Relaxed structures from a DFT study of MgCp2 adsorbed on hydroxylated bixbyite Y2O3(111), with 3.1 bridging OH per nm²

They can include metastable forms and reference structures, such as a clean host or a free molecule. Learned potentials proposed many of the starting structures, and made any amorphous part.

A slab (C10H22MgO78Y48), relaxed in r2SCAN+rVV10 with the first 49 atoms held:
159
Lattice="14.9658 0 0 -7.4829 12.9608 0 0 0 32" pbc="T T F"
H -1.825 3.313 5.002
H 5.525 9.718 5.001
H -3.696 12.884 5
H 0.259 6.599 5.153
H -1.896 9.438 5.152
H 1.629 9.884 5.155
O -1.912 3.443 5.949
O 5.454 9.578 5.948
O -3.539 12.895 5.947
O 0.044 6.606 6.089
O -1.782 9.615 6.089
O 1.737 9.692 6.09
O 3.625 6.319 6.573
O -3.821 6.657 6.573
O 0.195 12.936 6.573
O 10.947 0.073 6.771
O 9.253 3.142 6.771
O 2.075 3.438 6.77
O 5.58 3.372 6.772
O 7.615 6.438 6.772
O 9.425 9.44 6.77
Y -1.958 5.545 7.085
Y 3.656 8.487 7.086
Y -1.699 11.879 7.085
Y 3.739 2.058 7.239
Y 7.326 2.067 7.162
Y 11.31 2.204 7.24
Y 9.509 5.306 7.162
Y 5.612 5.577 7.162
Y 7.397 8.688 7.24
Y 1.765 5.472 7.426
Y -0.001 8.637 7.362
Y -3.624 8.691 7.426
Y 1.857 11.748 7.427
Y 0.221 2.395 7.503
Y -5.519 11.567 7.505
Y 5.295 11.95 7.504
O 1.839 0.818 7.775
O 13.335 1.179 7.775
O 7.274 10.954 7.776
O 5.481 0.798 8.087
O 11.531 4.343 8.086
O -0.264 4.528 8.118
O 5.435 7.81 8.087
O 3.69 10.464 8.118
O -3.429 10.92 8.118
O -1.657 7.545 8.301
O 1.773 7.75 8.301
O -0.12 10.617 8.302
O 7.575 2.312 9.3
O 5.715 5.242 9.301
O 9.178 5.393 9.303
O 11.036 1.927 9.477
O 3.64 2.439 9.472
O 7.775 8.588 9.48
O 2.05 5.157 9.642
O -4.043 8.611 9.637
O 1.999 12.142 9.647
O 0.232 2.157 9.739
O -5.747 11.683 9.741
O 5.492 12.071 9.745
Y 2.098 0.946 10.116
Y 13.099 1.343 10.117
Y 7.245 10.666 10.114
Y 5.618 1.337 10.187
Y 11.002 4.188 10.188
Y 5.849 7.414 10.182
Y 0.013 4.335 10.345
Y -3.742 10.792 10.322
Y 3.712 10.786 10.345
Y 7.492 4.309 10.352
Y 9.135 1.215 10.474
Y 3.984 4.431 10.457
Y 1.885 7.291 10.537
Y 9.35 7.292 10.475
Y -2.107 7.689 10.526
Y 0.221 10.94 10.532
O -0.215 6.509 10.917
O 1.953 9.508 10.931
O -1.758 9.918 10.907
O 4.022 0.019 11.005
O 12.944 3.474 11.02
O 5.479 9.444 11.039
O 7.191 0.073 11.174
O 11.311 6.186 11.172
O 3.967 6.7 11.186
O 5.797 3.225 11.381
O 9.281 3.388 11.385
O 7.4 6.324 11.376
O 13.186 0.855 12.351
O 1.638 1.095 12.354
O 7.58 10.974 12.37
O 3.456 4.261 12.545
O -4.055 10.652 12.529
O 9.548 0.824 12.563
O 0.29 4.17 12.573
O 9.478 7.836 12.573
O 3.739 11.057 12.588
O 1.706 7.426 12.846
O -1.879 7.812 12.8
O 0.195 10.677 12.816
Y -1.743 3.177 13.228
Y -0.228 6.317 13.176
Y 2.078 9.628 13.212
Y 5.64 9.871 13.214
Y -1.974 10.017 13.152
Y -3.87 12.896 13.213
Y -0.002 0.005 13.306
Y 3.666 6.338 13.394
Y -3.745 6.577 13.409
Y 0.085 12.925 13.411
Y 9.371 3.047 13.536
Y 5.464 3.316 13.535
Y 7.659 6.556 13.517
Y 11.312 0.142 13.572
Y 1.975 3.088 13.591
Y 9.184 9.716 13.569
O 7.36 2.198 13.907
O -2.064 5.217 13.872
O 9.4 5.254 13.906
O 5.726 5.496 13.902
O -1.944 12.146 13.859
O 7.268 8.653 14.049
O 3.834 1.953 14.065
O 11.367 2.308 14.086
O 3.991 8.564 14.185
O -0.038 2.038 14.567
O 5.735 11.899 14.563
O -5.702 11.965 14.564
O -3.906 8.711 14.686
O 1.996 12.081 14.719
O 2.231 5.079 14.764
H -1.223 7.934 15.159
H 0.159 10.242 15.341
H -0.256 2.049 15.503
H 5.784 11.688 15.499
H -5.575 12.142 15.501
H 1.886 5.486 15.564
C -0.253 8.068 15.629
H -3.729 8.729 15.631
C 0.471 9.274 15.71
H 1.898 11.924 15.662
Mg 3.892 8.587 16.096
H 6.699 9.852 16.215
C 0.414 7.096 16.401
H 0.06 6.089 16.585
H 6.553 7.23 16.571
C 1.585 9.054 16.557
C 6.001 9.363 16.879
C 1.545 7.693 16.981
H 2.147 9.848 17.043
C 5.939 7.964 17.07
H 2.186 7.236 17.723
C 5.018 9.964 17.708
H 4.83 11.024 17.821
C 4.923 7.697 18.021
H 4.649 6.722 18.397
C 4.358 8.933 18.419
H 3.56 9.066 19.135

A slab (C10H22MgO78Y48), relaxed in r2SCAN+rVV10 with the first 49 atoms held:
159
Lattice="14.9658 0 0 -7.4829 12.9608 0 0 0 32" pbc="T T F"
H -1.825 3.313 5.002
H 5.525 9.718 5.001
H -3.696 12.884 5
H 0.259 6.599 5.153
H -1.896 9.438 5.152
H 1.629 9.884 5.155
O -1.912 3.443 5.949
O 5.454 9.578 5.948
O -3.539 12.895 5.947
O 0.044 6.606 6.089
O -1.782 9.615 6.089
O 1.737 9.692 6.09
O 3.625 6.319 6.573
O -3.821 6.657 6.573
O 0.195 12.936 6.573
O 10.947 0.073 6.771
O 9.253 3.142 6.771
O 2.075 3.438 6.77
O 5.58 3.372 6.772
O 7.615 6.438 6.772
O 9.425 9.44 6.77
Y -1.958 5.545 7.085
Y 3.656 8.487 7.086
Y -1.699 11.879 7.085
Y 3.739 2.058 7.239
Y 7.326 2.067 7.162
Y 11.31 2.204 7.24
Y 9.509 5.306 7.162
Y 5.612 5.577 7.162
Y 7.397 8.688 7.24
Y 1.765 5.472 7.426
Y -0.001 8.637 7.362
Y -3.624 8.691 7.426
Y 1.857 11.748 7.427
Y 0.221 2.395 7.503
Y -5.519 11.567 7.505
Y 5.295 11.95 7.504
O 1.839 0.818 7.775
O 13.335 1.179 7.775
O 7.274 10.954 7.776
O 5.481 0.798 8.087
O 11.531 4.343 8.086
O -0.264 4.528 8.118
O 5.435 7.81 8.087
O 3.69 10.464 8.118
O -3.429 10.92 8.118
O -1.657 7.545 8.301
O 1.773 7.75 8.301
O -0.12 10.617 8.302
O 7.566 2.321 9.305
O 5.718 5.243 9.311
O 9.173 5.423 9.322
O 11.032 1.927 9.468
O 3.648 2.446 9.472
O 7.783 8.578 9.482
O 2.05 5.153 9.639
O 1.995 12.136 9.64
O 0.232 2.15 9.73
O -4.051 8.609 9.655
O -5.739 11.69 9.736
O 5.511 12.078 9.735
Y 2.11 0.952 10.106
Y 13.095 1.348 10.104
Y 7.264 10.659 10.109
Y 5.626 1.344 10.188
Y 10.991 4.198 10.19
Y 5.843 7.412 10.194
Y 0.011 4.321 10.322
Y -3.741 10.794 10.325
Y 3.734 10.8 10.314
Y 7.492 4.327 10.382
Y 9.131 1.208 10.467
Y 3.981 4.438 10.48
Y 1.881 7.289 10.53
Y 9.329 7.306 10.535
Y -2.102 7.693 10.531
Y 0.22 10.927 10.541
O -0.217 6.486 10.901
O 1.982 9.516 10.912
O -1.761 9.911 10.914
O 4.032 0.024 11.002
O 12.932 3.483 11.005
O 5.505 9.461 11.004
O 7.192 0.052 11.182
O 11.299 6.217 11.198
O 3.945 6.694 11.173
O 9.282 3.351 11.348
O 5.792 3.231 11.395
O 7.379 6.346 11.445
O 13.205 0.868 12.325
O 1.664 1.117 12.337
O 7.641 10.919 12.383
O 0.281 4.127 12.531
O -4.077 10.675 12.53
O 3.802 11.115 12.532
O 9.55 0.802 12.563
O 3.45 4.282 12.578
O 9.398 7.868 12.676
O -1.825 7.792 12.822
O 1.649 7.459 12.859
O 0.203 10.627 12.857
Y -0.204 6.246 13.139
Y 2.183 9.644 13.143
Y -1.75 3.159 13.212
Y 5.618 9.9 13.178
Y -1.99 10.009 13.173
Y -3.853 12.92 13.21
Y 0.02 0.002 13.261
Y 3.667 6.412 13.408
Y -3.721 6.584 13.412
Y 0.099 12.887 13.42
Y 9.371 3.007 13.498
Y 5.466 3.328 13.548
Y 11.341 0.146 13.566
Y 1.964 3.088 13.575
Y 7.699 6.54 13.641
O 9.422 5.198 13.712
Y 9.232 9.764 13.653
O 4.064 8.543 13.801
O 7.357 2.178 13.907
O -2.068 5.202 13.869
O 5.73 5.503 13.945
O -1.939 12.151 13.851
O 3.824 1.976 14.095
O 11.373 2.3 14.076
O -0.035 2.024 14.542
O 7.237 8.749 14.453
O 5.785 11.96 14.493
O -3.713 8.877 14.608
O -5.685 12.017 14.573
O 1.918 5.207 14.702
O 2.059 11.95 14.678
H 5.891 11.684 15.409
H -0.272 2.006 15.474
H -5.575 12.237 15.502
H -3.72 8.764 15.562
H 4.162 10.349 15.63
H 2.022 11.806 15.628
H 1.824 5.33 15.651
H 10.468 6.268 15.935
H 8.081 5.091 16.021
Mg 6.581 8.672 16.295
C 9.587 6.685 16.406
C 8.331 6.049 16.459
C 4.622 9.971 16.529
H 3.693 7.957 16.694
C 4.341 8.711 17.117
C 9.54 7.829 17.217
C 7.502 6.789 17.328
H 5.832 11.697 17.311
H -4.608 8.503 17.441
C 5.492 10.673 17.407
H 6.539 6.467 17.699
C 8.26 7.906 17.798
C 5.01 8.656 18.36
C 5.718 9.856 18.535
H 7.963 8.589 18.58
H 5.006 7.822 19.047
H 6.341 10.109 19.381
